Relaxed structures from a DFT study of Mg in place of Al paired with a vacancy of N at the 180° domain wall on (10-10) in wurtzite AlN

They can include metastable forms and reference structures, such as a clean host or a free molecule. Learned potentials proposed many of the starting structures, and made any amorphous part.

The defect with the wall at one place (Al107MgN107, charge +2), relaxed in r2SCAN+rVV10:
215
Lattice="9.9454 0 0 0 9.3111 0 -0.0006 1.5534 24.2525" pbc="T T T"
N 2.73 2.241 0.943
Al 4.647 2.241 0.942
N 7.702 2.241 0.941
Al 9.621 2.241 0.939
N 2.73 5.347 0.943
Al 4.647 5.346 0.942
N 7.702 5.347 0.94
Al 9.621 5.347 0.939
N 2.729 8.449 0.944
Al 4.647 8.449 0.943
N 7.702 8.449 0.943
Al 9.621 8.449 0.941
N 0.26 0.69 1.808
Al 2.146 0.69 1.795
N 5.233 0.69 1.813
Al 7.119 0.69 1.791
N 0.262 3.794 1.802
Al 2.147 3.794 1.792
N 5.233 3.794 1.81
Al 7.118 3.794 1.784
N 0.26 6.897 1.809
Al 2.146 6.898 1.795
N 5.233 6.898 1.813
Al 7.119 6.898 1.791
N 2.739 0.69 3.601
Al 4.631 0.69 3.593
N 7.712 0.691 3.599
Al 9.608 0.691 3.588
N 2.741 3.794 3.598
Al 4.631 3.794 3.59
N 7.714 3.794 3.586
Al 9.608 3.794 3.579
N 2.739 6.898 3.601
Al 4.631 6.898 3.593
N 7.712 6.897 3.599
Al 9.608 6.896 3.589
N 0.255 2.247 4.479
Al 2.151 2.244 4.473
N 5.226 2.242 4.493
Al 7.122 2.248 4.458
N 0.255 5.341 4.479
Al 2.151 5.344 4.474
N 5.226 5.346 4.493
Al 7.122 5.339 4.458
N 0.251 8.45 4.486
Al 2.148 8.45 4.476
N 5.225 8.45 4.496
Al 7.121 8.45 4.465
N 2.738 2.244 6.284
Al 4.628 2.248 6.264
N 7.715 2.26 6.264
Al 9.614 2.254 6.251
N 2.738 5.344 6.284
Al 4.628 5.341 6.264
N 7.715 5.329 6.264
Al 9.614 5.334 6.251
N 2.734 8.45 6.288
Al 4.626 8.45 6.267
N 7.707 8.45 6.287
Al 9.614 8.45 6.261
N 0.243 0.705 7.149
Al 7.12 0.722 7.095
N 0.243 6.883 7.149
Al 7.12 6.866 7.095
Al 2.137 0.695 7.151
N 5.229 0.689 7.185
N 0.25 3.794 7.176
Al 2.145 3.794 7.164
N 5.221 3.794 7.182
Al 7.116 3.794 7.152
Al 2.137 6.893 7.151
N 5.229 6.899 7.185
Al 4.598 0.727 8.947
N 7.709 0.71 8.948
Al 9.629 0.697 8.929
Al 4.598 6.862 8.947
N 7.709 6.878 8.948
Al 9.629 6.892 8.93
N 2.73 0.7 8.965
N 2.729 3.794 8.977
Al 4.62 3.794 8.954
N 7.705 3.794 8.961
Al 9.61 3.794 8.954
N 2.73 6.889 8.965
Al 6.972 8.45 9.432
N 0.264 8.45 9.726
Al 7.1 2.256 9.829
Al 7.1 5.333 9.829
Al 2.138 8.45 9.816
N 0.238 2.24 9.866
Al 2.134 2.246 9.857
N 5.216 2.244 9.871
N 0.239 5.348 9.866
Al 2.134 5.343 9.857
N 5.216 5.344 9.871
N 5.205 8.45 9.872
N 7.725 2.261 11.625
N 7.725 5.328 11.625
N 2.741 2.241 11.665
Al 4.611 2.259 11.651
Al 9.63 2.259 11.666
N 2.741 5.348 11.665
Al 4.611 5.33 11.651
Al 9.63 5.33 11.666
N 2.696 8.45 11.667
Al 4.603 8.45 11.671
Mg 9.89 8.45 11.651
N 0.232 3.795 12.543
Al 2.148 3.795 12.545
N 5.228 3.795 12.533
Al 7.138 3.795 12.531
N 5.251 6.908 12.533
N 5.25 9.992 12.533
N 0.209 6.795 12.624
Al 2.132 6.871 12.565
Al 2.132 10.029 12.565
N 0.21 10.105 12.624
Al 7.067 0.985 12.7
Al 7.067 6.605 12.7
Al 0.341 3.795 14.436
N 2.261 3.795 14.412
Al 5.303 3.795 14.433
N 7.236 3.795 14.4
N 2.276 6.897 14.428
N 2.276 10.003 14.428
Al 0.345 6.881 14.472
Al 5.261 6.913 14.476
N 7.217 6.893 14.465
Al 0.345 10.019 14.472
Al 5.261 9.988 14.477
N 7.216 10.007 14.465
N 4.727 2.248 15.292
Al 2.832 2.252 15.306
Al 7.831 2.269 15.342
N 9.701 2.256 15.323
Al 2.832 5.338 15.306
N 4.727 5.342 15.292
Al 7.831 5.321 15.342
N 9.701 5.333 15.323
Al 2.819 8.45 15.316
N 4.712 8.45 15.315
Al 7.829 8.45 15.333
N 9.703 8.45 15.307
Al 0.357 2.249 17.125
N 2.249 2.245 17.088
Al 5.319 2.246 17.114
N 7.213 2.248 17.096
Al 0.356 5.341 17.125
N 2.249 5.345 17.088
Al 5.319 5.344 17.114
N 7.213 5.342 17.096
Al 0.351 8.45 17.122
N 2.242 8.45 17.094
Al 5.322 8.45 17.128
N 7.216 8.45 17.092
Al 2.833 3.795 17.998
N 4.729 3.795 17.981
Al 7.808 3.795 18.012
N 9.702 3.795 17.996
Al 2.831 6.897 17.996
N 4.73 6.896 17.981
Al 7.807 6.897 18.002
N 9.702 6.896 17.985
Al 2.831 10.004 17.996
N 4.73 10.005 17.981
Al 7.807 10.004 18.002
N 9.702 10.004 17.985
Al 0.347 3.795 19.796
N 2.244 3.795 19.776
Al 5.316 3.795 19.79
N 7.213 3.795 19.781
Al 0.346 6.898 19.79
N 2.243 6.898 19.774
Al 5.317 6.897 19.789
N 7.214 6.898 19.775
Al 0.346 10.003 19.79
N 2.243 10.003 19.774
Al 5.317 10.004 19.789
N 7.214 10.003 19.775
Al 2.835 2.243 20.67
N 4.729 2.243 20.666
Al 7.808 2.242 20.673
N 9.701 2.242 20.668
Al 2.835 5.347 20.67
N 4.729 5.347 20.666
Al 7.808 5.348 20.673
N 9.701 5.348 20.668
Al 2.835 8.451 20.668
N 4.729 8.451 20.663
Al 7.808 8.451 20.67
N 9.701 8.451 20.665
Al 0.351 2.242 22.468
N 2.237 2.243 22.455
Al 5.323 2.243 22.467
N 7.208 2.242 22.455
Al 0.351 5.348 22.468
N 2.237 5.347 22.455
Al 5.323 5.347 22.467
N 7.208 5.347 22.455
Al 0.351 8.451 22.466
N 2.237 8.451 22.453
Al 5.323 8.451 22.466
N 7.209 8.451 22.453
Al 2.822 3.795 23.319
N 4.741 3.795 23.322
Al 7.795 3.795 23.317
N 9.713 3.795 23.319
Al 2.822 6.9 23.319
N 4.741 6.899 23.321
Al 7.795 6.9 23.317
N 9.713 6.9 23.319
Al 2.822 10.002 23.319
N 4.741 10.002 23.322
Al 7.795 10.002 23.319
N 9.713 10.002 23.321

The defect with the wall at one place (Al107MgN107, charge +2), relaxed in r2SCAN+rVV10:
215
Lattice="9.9454 0 0 0 9.3111 0 -0.0006 1.5534 24.2525" pbc="T T T"
N 2.731 2.241 0.942
Al 4.648 2.241 0.942
N 7.703 2.24 0.94
Al 9.622 2.241 0.939
N 2.731 5.347 0.942
Al 4.648 5.346 0.942
N 7.703 5.347 0.941
Al 9.622 5.347 0.94
N 2.73 8.449 0.943
Al 4.648 8.449 0.943
N 7.703 8.449 0.943
Al 9.622 8.449 0.942
N 0.261 0.69 1.809
Al 2.147 0.69 1.794
N 5.233 0.69 1.813
Al 7.119 0.69 1.792
N 0.262 3.794 1.803
Al 2.148 3.794 1.791
N 5.233 3.794 1.81
Al 7.119 3.794 1.785
N 0.261 6.897 1.81
Al 2.147 6.898 1.794
N 5.233 6.898 1.813
Al 7.119 6.898 1.792
N 2.738 0.69 3.601
Al 4.63 0.69 3.593
N 7.711 0.691 3.6
Al 9.607 0.691 3.59
N 2.74 3.794 3.597
Al 4.63 3.794 3.59
N 7.712 3.794 3.587
Al 9.607 3.794 3.581
N 2.738 6.898 3.601
Al 4.63 6.898 3.593
N 7.711 6.897 3.601
Al 9.606 6.896 3.59
N 0.252 2.247 4.481
Al 2.149 2.244 4.474
N 5.224 2.242 4.494
Al 7.12 2.249 4.461
N 0.252 5.341 4.481
Al 2.149 5.344 4.474
N 5.224 5.346 4.494
Al 7.12 5.339 4.461
N 0.249 8.45 4.488
Al 2.147 8.45 4.476
N 5.223 8.45 4.497
Al 7.12 8.45 4.467
N 2.734 2.245 6.283
Al 4.625 2.248 6.265
N 7.711 2.26 6.267
Al 9.611 2.254 6.253
N 2.734 5.343 6.283
Al 4.625 5.34 6.265
N 7.711 5.328 6.267
Al 9.611 5.334 6.253
N 2.731 8.45 6.288
Al 4.623 8.45 6.268
N 7.704 8.45 6.289
Al 9.611 8.45 6.263
Al 7.116 0.722 7.099
Al 7.116 6.866 7.099
N 0.239 0.705 7.151
Al 2.133 0.696 7.152
N 5.225 0.689 7.186
N 0.244 3.794 7.18
Al 2.14 3.794 7.165
N 5.218 3.794 7.183
Al 7.112 3.794 7.16
N 0.239 6.883 7.151
Al 2.133 6.892 7.152
N 5.225 6.899 7.186
Al 4.594 0.728 8.947
Al 9.621 0.696 8.931
Al 4.594 6.861 8.947
Al 9.621 6.892 8.931
N 2.725 0.702 8.964
N 7.703 0.712 8.95
N 2.722 3.794 8.975
Al 4.614 3.794 8.953
N 7.697 3.794 8.974
Al 9.601 3.794 8.958
N 2.725 6.887 8.964
N 7.703 6.877 8.95
Al 6.973 8.45 9.438
N 0.256 8.45 9.726
Al 7.097 2.252 9.845
Al 7.097 5.337 9.845
Al 2.133 8.45 9.812
N 0.228 2.24 9.87
Al 2.126 2.247 9.861
N 5.211 2.245 9.872
N 0.228 5.348 9.87
Al 2.126 5.341 9.861
N 5.211 5.343 9.872
N 5.204 8.45 9.878
N 7.702 2.239 11.649
Al 4.598 2.267 11.642
Al 4.598 5.322 11.642
N 7.702 5.35 11.649
Al 9.628 2.248 11.67
N 2.729 2.252 11.661
N 2.729 5.337 11.661
Al 9.628 5.341 11.67
Mg 0.017 8.45 11.661
N 2.672 8.45 11.664
Al 4.581 8.45 11.663
N 0.231 3.795 12.564
Al 2.124 3.795 12.57
N 5.233 3.795 12.561
Al 7.123 3.795 12.559
N 0.263 6.784 12.642
Al 2.137 6.859 12.591
N 5.203 6.908 12.562
Al 2.137 10.041 12.591
N 5.203 9.992 12.562
N 0.263 10.116 12.642
Al 6.978 1.011 12.765
Al 6.978 6.578 12.765
N 7.717 3.795 14.342
N 2.738 3.795 14.355
Al 4.626 3.795 14.381
Al 9.62 3.795 14.379
N 2.739 6.894 14.372
Al 4.601 6.903 14.426
N 7.72 6.898 14.377
Al 9.629 6.883 14.396
N 2.74 10.006 14.372
Al 4.602 9.998 14.426
N 7.72 10.002 14.377
Al 9.629 10.018 14.396
N 5.238 2.243 15.223
N 5.238 5.347 15.223
N 0.226 8.45 15.242
Al 2.144 8.45 15.248
N 5.221 8.45 15.237
N 0.225 2.255 15.267
Al 2.145 2.251 15.253
Al 7.155 2.271 15.294
N 0.225 5.334 15.267
Al 2.145 5.338 15.253
Al 7.155 5.318 15.294
Al 7.128 8.45 15.263
Al 0.344 2.248 17.15
N 2.265 2.244 17.111
Al 5.309 2.243 17.136
N 7.234 2.247 17.13
N 2.265 5.345 17.112
Al 5.309 5.347 17.136
N 7.234 5.343 17.13
Al 0.34 8.45 17.138
N 2.26 8.45 17.106
Al 5.313 8.45 17.142
N 7.235 8.45 17.112
Al 0.344 5.342 17.15
Al 2.843 3.795 17.989
N 4.73 3.795 17.979
Al 7.823 3.795 18.011
N 9.703 3.795 18
Al 2.84 6.899 17.985
N 4.729 6.898 17.979
Al 7.821 6.901 17.998
N 9.702 6.899 17.988
Al 2.84 10.002 17.985
N 4.729 10.003 17.979
Al 7.82 10 17.997
N 9.702 10.002 17.987
Al 0.357 3.795 19.801
N 2.251 3.795 19.773
Al 5.325 3.795 19.792
N 7.219 3.795 19.781
Al 0.355 6.899 19.794
N 2.249 6.899 19.77
Al 5.325 6.898 19.791
N 7.22 6.899 19.774
Al 0.355 10.002 19.794
N 2.249 10.002 19.769
Al 5.325 10.003 19.791
N 7.22 10.002 19.773
Al 2.839 2.242 20.666
N 4.734 2.243 20.662
Al 7.812 2.241 20.671
N 9.707 2.241 20.667
Al 2.84 5.348 20.666
N 4.734 5.347 20.662
Al 7.813 5.348 20.671
N 9.707 5.348 20.667
Al 2.839 8.451 20.665
N 4.734 8.451 20.662
Al 7.812 8.451 20.669
N 9.707 8.451 20.665
Al 0.355 2.242 22.468
N 2.241 2.243 22.452
Al 5.327 2.243 22.466
N 7.212 2.242 22.454
Al 0.355 5.348 22.469
N 2.241 5.347 22.452
Al 5.327 5.347 22.467
N 7.212 5.348 22.454
Al 0.355 8.451 22.467
N 2.241 8.451 22.451
Al 5.327 8.451 22.466
N 7.212 8.451 22.453
Al 2.825 3.795 23.317
N 4.744 3.795 23.32
Al 7.798 3.795 23.316
N 9.716 3.795 23.319
Al 2.825 6.899 23.317
N 4.744 6.899 23.32
Al 7.798 6.9 23.317
N 9.716 6.9 23.32
Al 2.825 10.002 23.318
N 4.744 10.002 23.321
Al 7.798 10.002 23.319
N 9.716 10.002 23.322
